Relaxed point defects in Ca6HfO8 (Fm-3m)

Each is one defect in a periodic cell, named by the atoms that it adds and removes. Nearby atoms may have rearranged, and its site needn't be the most stable one. Unless it was free, the lattice is the bulk crystal's, which may come from another functional.

Hf in place of one Ca atom (Ca23Hf5O32, charge -3, atomic moments summing to 0.6 μB), relaxed in r2SCAN:
60
Lattice="0 9.5289 0 -9.5289 0 0 0 0 9.5289" pbc="T T T"
O -7.433 0.017 0.007
O -2.1 0.009 0.013
Hf -0.002 0.041 0.043
Ca -7.185 2.406 0.023
Ca -2.349 2.403 0.023
Hf -4.764 4.764 0.003
Ca -7.16 7.16 0.008
Ca -2.371 7.159 0.009
O -0.002 7.439 0.004
O -9.527 2.184 0.092
O -4.767 4.77 2.085
O -0.004 0.095 2.182
Ca -7.182 0.025 2.404
Ca -2.344 0.026 2.402
Hf -9.527 2.385 2.38
O -7.213 2.383 2.379
Ca -4.764 2.382 2.377
O -2.314 2.383 2.379
Ca -7.184 4.74 2.358
Ca -2.348 4.742 2.359
O -7.155 7.145 2.381
Ca -4.764 7.147 2.38
Ca 0 7.144 2.379
O -2.375 7.151 2.377
O -9.525 4.671 2.568
O -4.762 9.525 2.677
Ca -7.18 2.363 4.736
Ca -2.347 2.362 4.736
O -0.003 2.575 4.666
Hf -0.001 4.724 4.712
O -7.431 4.756 4.746
Ca -2.37 7.134 4.75
Hf -4.764 0.007 4.761
O -4.763 2.095 4.766
O -2.1 4.749 4.753
O 0 6.86 4.752
Ca -7.161 7.134 4.751
O -4.767 7.424 4.766
O -6.858 9.508 4.785
O -2.671 9.512 4.781
O -0.002 4.756 6.848
O -4.766 9.526 6.87
O -7.157 2.381 7.147
Ca -4.765 2.382 7.143
O -2.373 2.385 7.143
Ca -0.001 2.383 7.132
Ca -7.161 4.756 7.13
Ca -2.37 4.755 7.131
O -7.142 7.149 7.143
Ca -4.765 7.146 7.144
O -2.387 7.147 7.145
Ca 0 7.145 7.141
Ca -7.159 0.01 7.157
Ca -2.37 0.011 7.157
O -9.528 0.01 7.442
O -4.764 4.767 7.422
O -4.767 2.676 9.52
O -6.858 4.783 9.507
O -2.67 4.785 9.504
O -4.764 6.875 9.523

Hf in place of one Ca atom (Ca23Hf5O32, charge -1, atomic moments summing to 1.8 μB), loosely relaxed in r2SCAN:
60
Lattice="0 9.5289 0 -9.5289 0 0 0 0 9.5289" pbc="T T T"
Hf -9.522 0.015 0.015
O -2.081 0.005 0.001
O -9.516 2.12 0.04
Ca -7.164 2.405 0.021
Ca -2.343 2.401 0.02
Hf -4.754 4.759 0.001
Ca -7.136 7.159 0.006
Ca -2.369 7.157 0.006
O -9.518 7.441 0.004
O -9.516 0.048 2.118
O -4.754 4.765 2.083
Ca -7.16 0.023 2.394
Ca -2.339 0.023 2.395
Hf -9.518 2.382 2.379
O -7.181 2.381 2.381
Ca -4.752 2.384 2.373
O -2.324 2.383 2.377
Ca -7.164 4.741 2.354
Ca -2.343 4.741 2.359
Ca -9.52 7.147 2.377
O -7.144 7.146 2.38
Ca -4.756 7.148 2.374
O -2.366 7.148 2.379
O -9.517 4.718 2.642
O -4.75 0.002 2.68
Ca -7.161 2.364 4.738
Ca -2.339 2.362 4.737
O -9.516 2.644 4.717
Hf -9.52 4.747 4.747
O -7.431 4.76 4.75
O -9.515 6.852 4.75
Hf -4.757 0 4.765
O -4.751 2.084 4.755
O -2.079 4.757 4.754
Ca -7.132 7.137 4.753
Ca -2.366 7.137 4.753
O -4.75 7.426 4.762
O -6.849 9.51 4.777
O -2.663 9.51 4.777
O -9.518 4.756 6.849
O -4.75 9.525 6.868
Ca -9.52 2.383 7.143
O -7.145 2.381 7.145
Ca -4.755 2.383 7.139
O -2.365 2.383 7.142
Ca -7.136 4.755 7.129
Ca -2.37 4.755 7.131
Ca -9.518 7.148 7.141
O -7.135 7.146 7.144
Ca -4.753 7.149 7.138
O -2.372 7.145 7.145
Ca -7.132 0.007 7.15
Ca -2.366 0.008 7.15
O -9.514 0.009 7.441
O -4.752 4.771 7.425
O -7.432 0.01 9.528
O -4.753 2.677 9.522
O -6.846 4.786 9.502
O -2.661 4.784 9.504
O -4.752 6.863 9.515

Hf in place of one Ca atom (Ca23Hf5O32, charge +1, atomic moments summing to 0.6 μB), loosely relaxed in r2SCAN:
60
Lattice="0 9.5289 0 -9.5289 0 0 0 0 9.5289" pbc="T T T"
O -7.446 0.015 0.015
O -2.086 0.018 0.012
Hf -0.002 0.017 0.008
Ca -2.378 2.399 0.001
O -4.759 2.675 0.009
O -4.762 6.866 0
Ca -7.131 7.157 0
O -9.527 7.491 0.038
O -9.52 2.165 0.211
O -4.759 4.75 2.087
O -0.008 0.214 2.153
Ca -7.151 0.007 2.398
Ca -2.389 0 2.393
O -7.315 2.396 2.366
Ca -4.765 2.38 2.379
O -2.214 2.371 2.391
Hf -0.001 2.381 2.374
Ca -7.137 4.767 2.362
Ca -2.377 4.76 2.357
O -7.171 7.15 2.379
Ca -4.766 7.145 2.379
O -2.361 7.146 2.377
Ca -0.002 7.141 2.375
O -9.519 4.551 2.602
O -4.768 0.012 2.671
O -0.006 2.606 4.537
O -4.767 2.095 4.747
O -7.446 4.742 4.743
O -2.087 4.747 4.739
Hf -0.003 4.754 4.748
O 0 6.808 4.713
Ca -7.148 2.361 4.756
Ca -2.388 2.367 4.762
Ca -7.133 7.134 4.76
Ca -2.394 7.132 4.756
O -4.765 7.435 4.759
O -6.859 9.52 4.768
Hf -4.767 9.526 4.767
O -2.677 9.522 4.768
O -9.527 4.717 6.803
O -4.764 0.003 6.858
O -7.172 2.382 7.141
Ca -4.766 2.381 7.141
O -2.36 2.384 7.145
Ca -0.002 2.382 7.145
Ca -7.131 4.763 7.129
Ca -2.393 4.765 7.13
O -7.163 7.149 7.142
Ca -4.766 7.145 7.144
O -2.369 7.147 7.143
Ca -0.002 7.144 7.14
Ca -7.133 0.002 7.153
Ca -2.394 0.004 7.155
O -4.762 4.759 7.429
O -9.528 0.045 7.48
Ca -7.137 2.395 9.523
O -6.858 4.769 9.517
Hf -4.771 4.775 9.52
O -2.678 4.77 9.516
Ca -2.393 7.156 9.526

Hf in place of one Ca atom (Ca47Hf9O64, charge +2), relaxed in r2SCAN:
120
Lattice="-9.5289 0 9.5289 0 9.5289 9.5289 -9.5289 9.5289 0" pbc="T T T"
Hf 0.001 0.015 0.016
O -4.756 4.748 2.097
O -9.528 9.782 2.187
O -2.124 2.382 2.382
Hf 0 2.382 2.382
Ca -7.152 4.765 2.385
Ca -9.529 7.129 2.424
Ca -4.764 7.146 2.382
O -7.16 7.163 2.383
Ca -7.122 9.51 2.401
O -9.529 12.105 4.511
O -4.756 2.096 4.748
O -2.071 4.733 4.733
Hf 0 4.748 4.749
Ca -7.151 2.384 4.766
Hf -9.529 4.767 4.768
O -7.438 4.763 4.764
O -9.529 6.86 4.765
Ca -7.138 7.139 4.774
Ca -2.388 7.141 4.757
O -4.753 7.438 4.759
O -12.21 9.53 4.763
O -6.848 9.53 4.763
Hf -4.755 9.525 4.768
Ca -11.936 11.892 4.783
Ca -7.122 11.892 4.783
O -9.529 14.232 6.787
O -9.529 4.765 6.861
O -14.304 9.534 6.855
O -4.754 9.534 6.855
Ca -9.529 2.424 7.131
Ca -4.764 2.382 7.147
Ca -7.138 4.773 7.14
Ca -2.388 4.756 7.142
O -11.921 7.146 7.147
Ca -9.529 7.146 7.147
O -7.136 7.146 7.147
Ca -4.758 7.146 7.147
O -2.35 7.146 7.147
Ca 0 7.146 7.147
O -11.898 11.91 7.13
O -7.16 11.91 7.13
Ca -4.764 11.911 7.147
O -7.16 2.382 7.164
Ca -16.669 9.536 7.152
Ca -11.92 9.519 7.154
Ca -7.138 9.519 7.154
Ca -2.388 9.536 7.152
Ca -9.529 11.869 7.164
O -4.754 4.758 7.439
O -9.529 9.528 7.432
Ca -7.121 2.4 9.511
O -12.21 4.762 9.531
O -6.848 4.762 9.531
O -14.304 6.854 9.535
O -4.754 6.854 9.535
Ca -16.67 7.151 9.537
Ca -11.92 7.153 9.52
Ca -7.138 7.153 9.52
Ca -2.388 7.151 9.536
O -9.528 7.431 9.528
O -11.62 9.529 9.53
Hf -9.529 9.524 9.525
O -7.438 9.529 9.53
O -9.529 11.619 9.517
Ca -11.906 11.908 9.528
Ca -7.152 11.908 9.528
O -14.301 12.196 9.545
O -4.756 12.196 9.545
Hf -14.285 14.296 9.526
O -12.195 14.296 9.525
O -6.863 14.297 9.525
Hf -4.773 14.296 9.526
O -16.986 9.559 9.561
O -2.07 9.56 9.56
O -9.528 17.034 9.59
O -9.528 2.187 9.782
O -9.529 9.516 11.62
O -14.302 14.277 11.625
Ca -11.936 4.782 11.893
Ca -7.121 4.782 11.893
O -11.898 7.129 11.911
O -7.16 7.129 11.911
Ca -4.764 7.146 11.911
Ca -9.529 7.162 11.869
Ca -11.906 9.527 11.908
Ca -7.152 9.527 11.908
O -16.934 11.911 11.911
Ca -14.255 11.91 11.911
O -11.92 11.91 11.911
Ca -9.529 11.91 11.911
O -7.138 11.911 11.911
Ca -4.802 11.91 11.911
Ca -11.906 14.294 11.914
O -11.898 16.692 11.912
Ca -11.936 19.039 11.93
O -9.529 4.511 12.106
O -14.302 9.544 12.197
O -4.756 9.544 12.197
O -9.529 14.305 12.202
O -9.529 6.787 14.233
O -12.195 9.524 14.297
O -6.863 9.525 14.297
Hf -4.773 9.525 14.297
O -14.302 11.625 14.278
Ca -11.906 11.913 14.295
O -9.529 12.201 14.306
O -16.987 14.261 14.262
O -11.62 14.292 14.293
Ca -16.669 16.671 14.286
Ca -11.92 16.668 14.303
O -14.303 16.967 14.288
O -11.898 11.911 16.692
Ca -16.67 14.285 16.671
Ca -11.92 14.302 16.669
O -16.708 16.675 16.676
Ca -14.299 16.675 16.676
O -9.528 9.589 17.035
O -14.304 14.288 16.968
Ca -11.936 11.929 19.04

Ca in place of one Hf atom (Ca25Hf3O32, charge -2), loosely relaxed in r2SCAN:
60
Lattice="0 9.5289 0 -9.5289 0 0 0 0 9.5289" pbc="T T T"
O -4.767 4.764 2.093
O -0.002 0 2.312
Ca -7.176 0.001 2.351
Ca -2.357 0 2.351
O -7.137 2.395 2.391
Ca -4.766 2.364 2.362
O -2.395 2.393 2.39
Ca -0.002 2.356 2.35
Ca -7.166 4.766 2.363
Ca -2.368 4.764 2.362
O -7.135 7.137 2.39
O -2.394 7.135 2.391
Ca -4.765 7.164 2.362
Ca 0 7.174 2.35
O -4.766 0 2.678
O -0.002 4.765 2.677
O -6.849 -0.001 4.76
Hf -4.766 0 4.761
O -2.684 0.001 4.761
O -4.766 2.096 4.761
Ca -7.166 2.364 4.763
Ca -2.366 2.365 4.761
O -0.002 2.681 4.76
O -7.434 4.764 4.762
O -2.097 4.765 4.761
Hf -0.001 4.764 4.761
O -0.002 6.846 4.761
Ca -7.167 7.164 4.761
Ca -2.366 7.166 4.762
O -4.767 7.433 4.762
O -4.765 0 6.844
O -0.002 4.764 6.844
O -7.137 2.392 7.133
O -2.396 2.393 7.132
O -7.135 7.133 7.132
O -2.393 7.134 7.132
O 0 -0.001 7.207
Ca -4.766 2.364 7.161
Ca -0.002 2.353 7.17
Ca -7.166 4.763 7.161
Ca -2.366 4.763 7.161
Ca -4.764 7.163 7.16
Ca 0 7.173 7.172
Ca -7.174 9.527 7.172
Ca -2.355 9.528 7.171
O -4.765 4.764 7.431
O -7.209 -0.001 9.525
Ca -0.001 -0.001 9.524
O 0 2.32 9.524
Ca -7.174 2.354 9.527
Ca -2.355 2.354 9.525
O -4.765 2.682 9.526
O -6.848 4.764 9.526
Hf -4.766 4.764 9.526
O -2.684 4.763 9.526
O -4.766 6.846 9.526
Ca -7.176 7.174 9.525
Ca -2.357 7.173 9.526
O -0.002 7.208 9.526
O -2.321 9.528 9.525

Ca in place of one Hf atom (Ca25Hf3O32, atomic moments summing to 1.7 μB), loosely relaxed in r2SCAN:
60
Lattice="0 9.5289 0 -9.5289 0 0 0 0 9.5289" pbc="T T T"
Hf -4.767 4.765 0.001
Ca -2.393 7.135 0
O -0.012 7.254 0.007
O -2.277 9.516 0.007
O -4.766 4.763 2.09
O -0.013 9.517 2.273
Ca -7.141 -0.001 2.384
O -7.147 2.382 2.382
Ca -4.766 2.382 2.377
O -2.385 2.385 2.382
Ca -0.002 2.389 2.385
Ca -7.145 4.763 2.378
Ca -2.385 4.765 2.381
O -7.147 7.145 2.381
Ca -4.769 7.143 2.381
O -2.392 7.141 2.386
Ca -0.007 7.135 2.388
Ca -2.394 9.527 2.388
O 0 4.76 2.674
O -4.769 9.528 2.674
O -6.853 0 4.756
Hf -4.766 0 4.763
O -4.764 2.09 4.758
Ca -7.145 2.384 4.76
Ca -2.383 2.381 4.763
O 0 2.678 4.757
O -7.444 4.765 4.759
O -2.095 4.762 4.762
Hf -0.006 4.766 4.762
O -0.001 6.853 4.764
Ca -7.147 7.146 4.763
Ca -2.384 7.143 4.763
O -4.766 7.439 4.762
O -2.678 9.527 4.764
O 0 4.767 6.85
O -4.761 0 6.85
Ca -7.136 0.004 7.133
Ca -2.39 -0.001 7.136
Ca -9.527 2.391 7.133
O -7.141 2.39 7.136
Ca -4.764 2.384 7.139
O -2.385 2.382 7.143
Ca -7.145 4.767 7.14
Ca -2.383 4.763 7.142
O -7.148 7.145 7.143
Ca -4.767 7.145 7.142
O -2.386 7.144 7.141
Ca -0.002 7.138 7.136
O -9.517 0.01 7.247
O -4.764 4.765 7.44
O -7.256 0.011 9.513
Ca -0.002 -0.001 9.524
O -9.518 2.274 9.513
Ca -7.137 2.392 9.523
Ca -2.39 2.388 9.527
O -4.761 2.677 9.524
O -6.854 4.768 9.524
O -2.68 4.759 9.526
O -4.769 6.852 9.525
Ca -7.14 7.139 9.527

Ca in place of one Hf atom (Ca25Hf3O32, charge +2), relaxed in r2SCAN:
60
Lattice="0 9.5289 0 -9.5289 0 0 0 0 9.5289" pbc="T T T"
Ca -9.52 0.01 0.009
O -7.239 0.017 0.003
O -2.27 0.004 0.015
O -9.512 2.289 0.004
Ca -7.138 2.394 0.002
Ca -2.378 2.394 0.006
O -4.755 2.689 0.01
O -6.838 4.775 0.009
Hf -4.758 4.77 0.007
O -2.675 4.773 0.008
O -4.756 6.853 0.007
Ca -7.138 7.152 0.007
Ca -2.376 7.152 0.011
O -9.527 7.26 0.015
O -4.758 4.773 2.093
O -9.527 0.005 2.293
Ca -7.138 0.008 2.395
Ca -2.378 0.003 2.393
Ca -9.522 2.393 2.392
O -7.137 2.393 2.397
Ca -4.758 2.392 2.392
O -2.377 2.397 2.39
Ca -7.14 4.772 2.39
Ca -2.376 4.773 2.392
O -2.384 7.145 2.398
Ca -9.526 7.154 2.393
O -7.133 7.154 2.391
Ca -4.756 7.154 2.392
O -4.756 0.01 2.688
O -9.521 4.774 2.687
O -6.841 0.007 4.774
Hf -4.76 0.006 4.771
O -2.678 0.009 4.773
O -4.756 2.091 4.772
Ca -7.138 2.392 4.773
Ca -2.375 2.39 4.771
O -9.522 2.688 4.774
Hf -9.523 4.77 4.769
O -7.439 4.773 4.772
O -2.08 4.772 4.773
O -9.522 6.853 4.773
Ca -7.14 7.155 4.772
Ca -2.376 7.155 4.769
O -4.759 7.45 4.773
O -4.756 0.007 6.854
O -9.523 4.773 6.853
O -7.131 2.399 7.145
O -2.378 7.152 7.147
Ca -7.137 0.011 7.153
Ca -2.375 0.007 7.151
Ca -9.519 2.393 7.153
Ca -4.761 2.391 7.154
O -2.383 2.391 7.152
Ca -7.138 4.77 7.154
Ca -2.376 4.771 7.155
O -7.139 7.147 7.153
Ca -9.523 7.154 7.154
Ca -4.759 7.155 7.155
O -9.514 0.015 7.256
O -4.756 4.773 7.45

Ca in place of one Hf atom (Ca25Hf3O32, charge -1, atomic moments summing to 0.8 μB), relaxed in r2SCAN:
60
Lattice="0 9.5289 0 -9.5289 0 0 0 0 9.5289" pbc="T T T"
Ca -2.376 7.155 -0.001
O -0.006 7.233 0.002
O -2.296 9.524 0.002
O -4.767 4.763 2.093
O -0.008 9.524 2.292
O -7.142 2.388 2.386
Ca -4.766 2.372 2.368
O -2.391 2.389 2.386
Ca -0.002 2.375 2.37
Ca -7.158 4.764 2.368
Ca -2.374 4.764 2.37
O -7.142 7.14 2.385
O -2.394 7.137 2.389
Ca -4.767 7.156 2.369
Ca -0.004 7.154 2.371
Ca -7.157 9.528 2.369
Ca -2.378 9.527 2.369
O -4.768 -0.001 2.677
O -0.001 4.763 2.677
O -6.85 0 4.759
Hf -4.766 0 4.762
O -4.765 2.095 4.76
Ca -7.158 2.373 4.76
Ca -2.373 2.371 4.762
O -0.001 2.68 4.759
O -7.436 4.765 4.76
O -2.098 4.763 4.762
Hf -0.002 4.764 4.761
O -0.001 6.848 4.762
Ca -7.158 7.157 4.761
Ca -2.373 7.155 4.762
O -4.766 7.434 4.762
O -2.682 9.528 4.762
O -4.763 0 6.846
O -0.001 4.765 6.846
O -7.137 2.391 7.133
O -2.39 2.388 7.137
O -7.141 7.139 7.136
O -2.39 7.14 7.137
O -9.523 0.005 7.227
Ca -7.154 0.001 7.152
Ca -2.375 -0.001 7.153
Ca -9.527 2.374 7.15
Ca -4.764 2.372 7.152
Ca -7.157 4.765 7.152
Ca -2.373 4.764 7.154
Ca -4.766 7.156 7.153
Ca -0.001 7.154 7.152
O -4.765 4.764 7.432
O -7.235 0.004 9.519
Ca -0.001 0 9.525
O -9.526 2.296 9.52
Ca -7.156 2.373 9.523
Ca -2.376 2.373 9.526
O -4.765 2.679 9.525
O -6.85 4.765 9.525
Hf -4.766 4.763 9.527
O -2.682 4.763 9.526
O -4.767 6.847 9.525
Ca -7.155 7.155 9.525

Ca in place of one Hf atom (Ca25Hf3O32, charge +1, atomic moments summing to 2.5 μB), relaxed in r2SCAN:
60
Lattice="0 9.5289 0 -9.5289 0 0 0 0 9.5289" pbc="T T T"
O -0.01 2.249 0.005
Ca -7.126 2.405 0
O -7.282 9.521 0.006
O -4.765 4.766 2.082
O -9.523 0.009 2.247
Ca -7.124 -0.001 2.405
Ca -2.409 0.003 2.401
O -7.149 2.38 2.378
Ca -4.765 2.395 2.391
O -2.382 2.381 2.378
Ca -0.001 2.409 2.404
Ca -7.136 4.764 2.392
Ca -2.394 4.765 2.388
Ca -9.527 7.123 2.402
O -7.148 7.147 2.378
Ca -4.764 7.137 2.388
O -2.378 7.152 2.374
O -4.765 0.002 2.67
O 0 4.766 2.669
Hf -4.764 -0.001 4.761
O -2.674 0.002 4.759
O -4.768 2.085 4.763
Ca -7.139 2.391 4.762
Ca -2.397 2.395 4.761
O -0.004 2.673 4.763
O -7.443 4.762 4.763
O -2.084 4.766 4.76
Hf 0.001 4.763 4.76
O 0 6.853 4.759
Ca -7.136 7.134 4.761
Ca -2.394 7.137 4.76
O -4.765 7.443 4.76
O -6.855 9.527 4.763
O -0.004 4.762 6.85
O -4.768 9.528 6.851
Ca -2.41 -0.001 7.119
O -7.153 2.376 7.148
Ca -4.766 2.392 7.135
O -2.382 2.38 7.144
Ca -0.004 2.405 7.121
Ca -7.139 4.762 7.135
Ca -2.397 4.764 7.131
O -7.148 7.147 7.144
Ca -4.765 7.134 7.132
O -2.382 7.147 7.144
Ca -0.001 7.12 7.119
Ca -7.125 9.525 7.121
O -0.01 9.519 7.273
O -4.768 4.763 7.44
O -2.251 0.008 9.517
Ca -0.002 -0.001 9.525
Ca -2.411 2.408 9.525
O -4.769 2.673 9.528
O -6.854 4.762 9.528
Hf -4.764 4.763 9.525
O -2.674 4.766 9.524
O -4.765 6.853 9.524
Ca -7.123 7.121 9.525
Ca -2.408 7.123 9.522
O -9.523 7.279 9.517

One interstitial Ca atom (Ca25Hf4O32, charge +1, atomic moments summing to 0.5 μB), loosely relaxed in r2SCAN:
61
Lattice="0 9.5289 0 -9.5289 0 0 0 0 9.5289" pbc="T T T"
Hf -0.001 0.008 0.001
O -2.684 4.76 0.003
O -4.766 6.838 0.005
O -7.436 9.526 -0.001
O -9.524 0 2.092
O -4.774 4.754 2.211
Ca -4.764 2.319 2.318
Ca -7.208 4.765 2.314
Ca -2.334 4.769 2.333
Ca -4.758 7.193 2.335
Ca -7.154 0.001 2.372
Ca -2.365 0 2.368
O -7.145 2.384 2.371
O -2.382 2.374 2.379
Ca 0.001 2.37 2.37
O -7.153 7.145 2.378
Ca -9.528 7.159 2.367
O -2.366 7.161 2.365
O -0.005 4.757 2.689
O -4.767 9.521 2.679
O -7.316 4.773 4.749
O -6.844 0.005 4.756
O -4.75 2.214 4.751
Ca -7.187 2.335 4.766
Ca -2.317 2.319 4.762
O -9.519 2.689 4.755
Hf -9.523 4.768 4.768
Ca -4.758 4.762 4.755
O -2.213 4.753 4.77
O -0.004 6.845 4.766
Ca -7.205 7.207 4.761
Ca -2.334 7.19 4.756
O -4.771 7.318 4.773
Hf -4.767 9.527 4.756
O -2.688 9.521 4.766
O -4.757 0.007 6.835
O -9.519 4.768 6.844
O -2.371 2.383 7.144
Ca -9.527 7.154 7.149
O -7.143 7.156 7.144
Ca -7.158 0.002 7.155
Ca -2.369 0 7.15
Ca -4.766 2.335 7.188
Ca -9.525 2.366 7.153
O -7.158 2.369 7.157
Ca -7.191 4.761 7.186
Ca -2.316 4.764 7.203
O -2.382 7.146 7.152
Ca -4.762 7.21 7.206
O -4.752 4.775 7.315
O 0.001 9.525 7.438
O -2.094 0.001 9.523
O 0 2.1 9.526
Ca -7.159 2.367 9.525
Ca -2.37 2.371 9.527
O -4.759 2.687 9.519
O -6.834 4.766 9.516
Hf -4.758 4.762 9.521
Ca -7.154 7.155 9.526
Ca -2.367 7.159 9.527
O -9.525 7.442 9.523

One interstitial Ca atom (Ca49Hf8O64, charge +2), relaxed in r2SCAN:
121
Lattice="-9.5289 0 9.5289 0 9.5289 9.5289 -9.5289 9.5289 0" pbc="T T T"
Hf -0.001 0 0.001
Ca -2.374 2.374 0.004
Hf -4.766 4.765 0.004
Ca -7.155 7.155 0.003
O -4.765 4.765 2.056
O -9.529 9.529 2.093
Ca -2.375 0.003 2.374
O -2.388 2.387 2.388
Ca -0.004 2.374 2.374
O -7.143 7.142 2.387
Ca -9.527 7.155 2.374
Ca -7.155 9.526 2.374
Hf -4.765 0.004 4.765
O -4.765 2.056 4.766
Hf -9.526 4.765 4.765
O -7.475 4.764 4.764
O -2.056 4.765 4.765
Hf -0.005 4.765 4.766
O -9.542 6.844 4.765
Ca -11.852 7.207 4.765
Ca -7.155 7.155 4.765
O -4.764 7.474 4.764
O -12.215 9.516 4.765
O -6.845 9.542 4.765
Hf -4.765 9.525 4.765
Ca -11.903 11.903 4.765
Ca -7.207 11.851 4.765
O -9.517 12.214 4.765
O -9.542 4.765 6.844
O -14.294 9.516 6.844
O -4.765 9.542 6.844
O -9.516 14.294 6.845
O -7.143 2.387 7.143
O -7.142 7.142 7.142
O -2.388 7.142 7.143
O -11.916 11.916 7.143
Ca -7.155 0.003 7.155
Ca -9.527 2.374 7.155
Ca -11.851 4.765 7.207
Ca -7.155 4.765 7.155
Ca -14.294 7.206 7.207
O -11.905 7.153 7.154
Ca -9.526 7.155 7.155
Ca -4.765 7.155 7.155
Ca -0.004 7.155 7.155
Ca -11.903 9.532 7.155
Ca -7.155 9.526 7.155
Ca -2.374 9.526 7.155
Ca -14.294 11.902 7.155
Ca -9.532 11.903 7.155
O -7.154 11.905 7.154
Ca -4.765 11.851 7.207
Ca -11.903 14.294 7.156
Ca -7.206 14.294 7.206
O -9.529 9.529 7.437
O -4.764 4.764 7.475
O -9.53 2.093 9.53
Ca -7.155 2.374 9.527
O -12.215 4.764 9.517
O -6.844 4.765 9.542
Hf -4.765 4.765 9.526
O -14.294 6.844 9.517
O -4.765 6.844 9.542
Ca -11.903 7.155 9.532
Ca -7.155 7.155 9.527
Ca -2.374 7.155 9.527
O -9.529 7.437 9.529
O -16.966 9.529 9.529
O -11.622 9.529 9.529
Hf -9.53 9.529 9.529
O -7.437 9.529 9.529
O -2.093 9.529 9.529
O -9.529 11.622 9.529
Ca -11.903 11.903 9.527
Ca -7.155 11.903 9.532
O -14.294 12.214 9.542
O -4.765 12.214 9.517
O -12.215 14.293 9.542
O -6.845 14.294 9.516
O -9.529 16.965 9.529
O -9.529 9.529 11.622
O -14.294 14.294 11.804
Ca -11.904 4.765 11.904
Ca -7.207 4.765 11.851
O -11.916 7.143 11.916
Ca -14.294 7.155 11.903
Ca -9.533 7.155 11.903
O -7.154 7.153 11.905
Ca -4.765 7.207 11.852
Ca -11.903 9.526 11.903
Ca -7.155 9.532 11.903
O -16.683 11.905 11.905
Ca -14.294 11.852 11.852
O -11.906 11.905 11.906
Ca -9.527 11.903 11.903
O -7.143 11.916 11.916
Ca -4.765 11.903 11.903
Ca -11.852 14.294 11.852
Ca -7.156 14.294 11.902
O -11.906 16.683 11.905
O -9.517 4.765 12.215
O -14.294 9.542 12.215
O -4.765 9.517 12.215
O -9.542 14.293 12.215
O -9.517 6.844 14.294
Ca -11.903 7.155 14.294
Ca -7.207 7.207 14.294
O -12.215 9.542 14.294
O -6.845 9.517 14.294
O -14.294 11.802 14.294
Ca -11.852 11.851 14.294
Ca -7.155 11.903 14.294
O -9.542 12.214 14.294
O -16.788 14.293 14.294
Ca -14.294 14.294 14.294
O -11.804 14.294 14.293
O -14.294 16.787 14.294
O -11.906 11.905 16.683
O -16.683 16.683 16.683
O -14.294 14.293 16.788
O -9.529 9.529 16.966

One Ca vacancy (Ca23Hf4O32, charge -2), loosely relaxed in r2SCAN:
59
Lattice="0 9.5289 0 -9.5289 0 0 0 0 9.5289" pbc="T T T"
O -7.437 0.004 0.001
O -2.101 0.001 -0.001
Hf -0.006 0.021 0.025
Hf -4.763 4.755 0.011
Ca -7.147 7.155 0.013
Ca -2.377 7.153 0.013
Ca -7.229 2.402 0.064
Ca -2.289 2.399 0.062
O -4.76 4.782 2.074
O -9.525 9.385 2.053
Ca -7.231 0.066 2.399
Ca -2.288 0.064 2.397
O -7.014 2.382 2.381
Ca -4.762 2.381 2.38
O -2.51 2.381 2.379
Ca -7.233 4.699 2.36
Ca -2.29 4.698 2.364
Ca -9.528 7.146 2.379
O -7.139 7.147 2.382
Ca -4.763 7.145 2.381
O -2.388 7.146 2.382
O -9.526 4.906 2.707
O -4.762 9.508 2.688
Ca -7.231 2.36 4.698
Ca -2.293 2.362 4.696
Hf -0.003 4.745 4.735
Hf -4.762 0.013 4.752
O -4.761 2.075 4.782
O -7.435 4.758 4.76
O -2.098 4.759 4.762
O -9.526 6.882 4.798
Ca -7.146 7.134 4.751
Ca -2.377 7.136 4.751
O -4.762 7.429 4.772
O -6.864 9.515 4.773
O -2.659 9.517 4.771
O -9.527 2.715 4.901
O -9.528 4.798 6.873
O -4.763 9.518 6.865
Ca -9.528 2.381 7.147
O -7.14 2.383 7.145
Ca -4.763 2.38 7.144
O -2.386 2.382 7.144
Ca -7.147 4.752 7.137
Ca -2.378 4.752 7.14
O -7.135 7.147 7.146
Ca -4.764 7.144 7.145
O -2.393 7.147 7.146
Ca 0.001 7.144 7.145
Ca -7.147 0.014 7.152
Ca -2.378 0.013 7.151
O -4.762 4.772 7.427
O -9.527 9.491 7.415
O -9.524 2.05 9.39
O -4.76 2.692 9.507
O -6.865 4.775 9.516
O -2.661 4.773 9.52
O -4.762 6.867 9.518
O -9.527 7.413 9.49

One Ca vacancy (Ca23Hf4O32), loosely relaxed in r2SCAN:
59
Lattice="0 9.5289 0 -9.5289 0 0 0 0 9.5289" pbc="T T T"
Hf -4.762 4.736 0.002
Ca -7.109 2.35 0.088
Ca -2.418 2.348 0.089
O 0.001 7.385 0.052
O -0.001 1.766 0.701
O -9.526 0.681 1.778
O -4.764 4.808 2.065
Ca -7.111 0.091 2.348
Ca -2.417 0.092 2.35
Ca -7.241 4.679 2.347
Ca -2.286 4.679 2.348
O -6.98 2.383 2.38
O -2.548 2.383 2.381
Ca -4.763 7.129 2.381
Ca 0.001 7.081 2.428
O -7.183 7.203 2.356
O -2.344 7.203 2.357
Ca -4.764 2.465 2.462
O -9.527 4.92 2.696
O -4.764 9.521 2.659
Hf -4.761 0.005 4.737
Ca -7.24 2.349 4.676
Ca -2.291 2.349 4.676
Hf -9.528 4.73 4.725
O -7.44 4.749 4.747
O -2.087 4.749 4.748
Ca -7.13 7.122 4.733
Ca -2.398 7.121 4.734
O -6.865 9.509 4.734
O -2.659 9.509 4.735
O -4.765 2.069 4.805
O 0.001 6.885 4.781
O -4.764 7.426 4.757
O -0.001 2.698 4.904
O -4.765 9.511 6.84
O 0 4.778 6.879
Ca -4.764 2.382 7.125
Ca 0 2.423 7.065
Ca -7.13 4.734 7.119
Ca -2.398 4.734 7.12
Ca -9.528 7.082 7.084
O -7.156 7.137 7.137
Ca -4.763 7.127 7.126
O -2.37 7.138 7.137
Ca -7.113 9.524 7.11
Ca -2.418 9.524 7.111
O -7.185 2.358 7.2
O -2.343 2.358 7.201
O 0 0.052 7.387
O -4.763 4.758 7.423
Hf -9.528 9.358 9.358
O -4.763 2.658 9.518
O -6.866 4.735 9.507
O -2.659 4.734 9.508
O -4.764 6.84 9.509
Ca -7.111 7.113 9.522
Ca -2.417 7.111 9.523
O -7.463 9.476 9.472
O -2.064 9.473 9.473
